Relaxed structures from a DFT study of CH3N(CH2)CH3 adsorbed on Co(0001)

They can include metastable forms and reference structures, such as a clean host or a free molecule. Learned potentials proposed many of the starting structures, and made any amorphous part.

A slab (C3Co64H8N, net moment 103.5 μB), relaxed in rev-vdW-DF2 with the first 32 atoms held:
76
Lattice="9.913 0 0 -4.9565 8.5849 0 0 0 22.5" pbc="T T F"
Co 0 1.431 6
Co 2.478 1.431 6
Co 4.957 1.431 6
Co 7.435 1.431 6
Co -1.239 3.577 6
Co 1.239 3.577 6
Co 3.717 3.577 6
Co 6.196 3.577 6
Co -2.478 5.723 6
Co 0 5.723 6
Co 2.478 5.723 6
Co 4.957 5.723 6
Co -3.717 7.87 6
Co -1.239 7.87 6
Co 1.239 7.87 6
Co 3.717 7.87 6
Co 1.239 0.715 8.001
Co 3.717 0.715 8.001
Co 6.196 0.715 8.001
Co 8.674 0.715 8.001
Co 0 2.862 8.001
Co 2.478 2.862 8.001
Co 4.957 2.862 8.001
Co 7.435 2.862 8.001
Co -1.239 5.008 8.001
Co 1.239 5.008 8.001
Co 3.717 5.008 8.001
Co 6.196 5.008 8.001
Co -2.478 7.154 8.001
Co 0 7.154 8.001
Co 2.478 7.154 8.001
Co 4.957 7.154 8.001
Co 4.967 1.429 10.026
Co 7.442 1.431 10.028
Co -1.222 3.574 10.046
Co 3.71 3.564 10.05
Co 6.208 3.578 10.036
Co -2.47 5.72 10.04
Co 0.005 5.718 10.03
Co 2.488 5.72 10.027
Co 4.969 5.721 10.036
Co -3.705 7.875 10.044
Co -1.233 7.863 10.028
Co 1.248 7.866 10.035
Co 3.728 7.863 10.028
Co 0.011 1.429 10.055
Co 2.481 1.443 10.068
Co 1.257 3.561 10.067
Co 3.752 0.688 11.949
Co 1.238 5.042 11.949
Co 1.228 0.712 12.031
Co 6.202 0.712 11.975
Co 8.642 0.691 11.957
Co -0.004 2.844 12.029
Co 4.983 2.861 11.961
Co 7.441 2.857 11.976
Co -1.233 5.007 11.978
Co 3.735 5.02 11.96
Co 6.207 5.009 11.984
Co -2.47 7.151 11.975
Co 0.006 7.151 11.976
Co 2.485 7.151 11.973
Co 4.961 7.154 11.974
Co 2.515 2.877 12.121
C 1.097 2.053 13.69
H 1.077 1.009 14.088
H 0.18 2.558 14.082
N 2.312 2.758 14.136
H 3.413 0.96 14.35
H 1.3 4.606 14.353
C 3.251 1.907 14.889
C 2.04 3.994 14.892
H 4.214 2.426 14.984
H 2.97 4.571 14.987
H 2.84 1.687 15.893
H 1.644 3.745 15.895

A slab (C3Co64H8N, net moment 103.6 μB), relaxed in rev-vdW-DF2 with the first 32 atoms held:
76
Lattice="9.913 0 0 -4.9565 8.5849 0 0 0 22.5" pbc="T T F"
Co 0 1.431 6
Co 2.478 1.431 6
Co 4.957 1.431 6
Co 7.435 1.431 6
Co -1.239 3.577 6
Co 1.239 3.577 6
Co 3.717 3.577 6
Co 6.196 3.577 6
Co -2.478 5.723 6
Co 0 5.723 6
Co 2.478 5.723 6
Co 4.957 5.723 6
Co -3.717 7.87 6
Co -1.239 7.87 6
Co 1.239 7.87 6
Co 3.717 7.87 6
Co 1.239 0.715 8.001
Co 3.717 0.715 8.001
Co 6.196 0.715 8.001
Co 8.674 0.715 8.001
Co 0 2.862 8.001
Co 2.478 2.862 8.001
Co 4.957 2.862 8.001
Co 7.435 2.862 8.001
Co -1.239 5.008 8.001
Co 1.239 5.008 8.001
Co 3.717 5.008 8.001
Co 6.196 5.008 8.001
Co -2.478 7.154 8.001
Co 0 7.154 8.001
Co 2.478 7.154 8.001
Co 4.957 7.154 8.001
Co 0.006 1.425 10.036
Co 2.486 1.43 10.03
Co 4.965 1.426 10.034
Co 7.442 1.423 10.033
Co -1.232 3.576 10.04
Co 1.248 3.572 10.035
Co 3.724 3.572 10.034
Co 6.204 3.579 10.04
Co 0.001 5.71 10.044
Co 2.486 5.718 10.036
Co 4.97 5.712 10.045
Co 1.247 7.866 10.03
Co 3.725 7.866 10.032
Co -2.47 5.73 10.07
Co -3.693 7.854 10.053
Co -1.25 7.854 10.052
Co 1.242 0.729 11.962
Co 3.725 0.728 11.96
Co 6.199 0.712 11.976
Co 8.682 0.712 11.979
Co 7.44 2.821 11.955
Co 0.009 2.859 11.973
Co 2.485 2.865 11.98
Co 4.961 2.859 11.972
Co -1.232 4.99 12.027
Co 1.246 5.003 11.975
Co 3.722 5.004 11.974
Co 6.2 4.991 12.029
Co 2.484 7.147 11.979
Co 0.036 7.162 11.95
Co 4.932 7.163 11.953
Co -2.472 7.189 12.137
C -2.471 5.512 13.687
H -1.577 4.961 14.071
H 6.546 4.968 14.076
N -2.465 6.912 14.147
H -0.358 6.948 14.361
H 5.342 6.963 14.372
C -3.668 7.29 14.911
C -1.256 7.281 14.906
H -3.7 8.383 15.018
H -1.217 8.373 15.013
H -3.647 6.813 15.91
H -1.274 6.803 15.904

A slab (C3Co64H8N, net moment 103.5 μB), relaxed in rev-vdW-DF2 with the first 32 atoms held:
76
Lattice="9.913 0 0 -4.9565 8.5849 0 0 0 22.5" pbc="T T F"
Co 0 1.431 6
Co 2.478 1.431 6
Co 4.957 1.431 6
Co 7.435 1.431 6
Co -1.239 3.577 6
Co 1.239 3.577 6
Co 3.717 3.577 6
Co 6.196 3.577 6
Co -2.478 5.723 6
Co 0 5.723 6
Co 2.478 5.723 6
Co 4.957 5.723 6
Co -3.717 7.87 6
Co -1.239 7.87 6
Co 1.239 7.87 6
Co 3.717 7.87 6
Co 1.239 0.715 8.001
Co 3.717 0.715 8.001
Co 6.196 0.715 8.001
Co 8.674 0.715 8.001
Co 0 2.862 8.001
Co 2.478 2.862 8.001
Co 4.957 2.862 8.001
Co 7.435 2.862 8.001
Co -1.239 5.008 8.001
Co 1.239 5.008 8.001
Co 3.717 5.008 8.001
Co 6.196 5.008 8.001
Co -2.478 7.154 8.001
Co 0 7.154 8.001
Co 2.478 7.154 8.001
Co 4.957 7.154 8.001
Co 4.967 1.43 10.028
Co 7.441 1.429 10.027
Co 3.716 3.571 10.045
Co 6.2 3.578 10.037
Co -2.477 5.719 10.037
Co 0.004 5.718 10.027
Co 2.488 5.718 10.028
Co 4.963 5.72 10.04
Co -3.713 7.874 10.045
Co -1.233 7.861 10.028
Co 1.246 7.866 10.035
Co 3.726 7.864 10.028
Co 0.015 1.441 10.067
Co 2.483 1.428 10.055
Co -1.217 3.564 10.052
Co 1.237 3.559 10.067
Co 8.654 0.689 11.948
Co 1.252 5.038 11.948
Co 1.264 0.713 12.032
Co 3.762 0.689 11.957
Co 6.202 0.711 11.974
Co 2.493 2.84 12.032
Co 4.961 2.856 11.975
Co 7.42 2.862 11.963
Co -1.247 5.021 11.963
Co 3.722 5.006 11.975
Co 6.194 5.008 11.986
Co -2.471 7.152 11.975
Co 0.007 7.151 11.974
Co 2.484 7.151 11.975
Co 4.96 7.151 11.976
Co -0.028 2.878 12.119
C 1.413 2.045 13.699
H 1.431 1.002 14.099
H 2.326 2.551 14.098
N 0.194 2.752 14.135
H 9.007 0.954 14.356
H 1.208 4.599 14.353
C -0.744 1.903 14.892
C 0.465 3.988 14.89
H 8.205 2.421 14.985
H -0.464 4.567 14.983
H -0.332 1.687 15.896
H 0.858 3.74 15.894
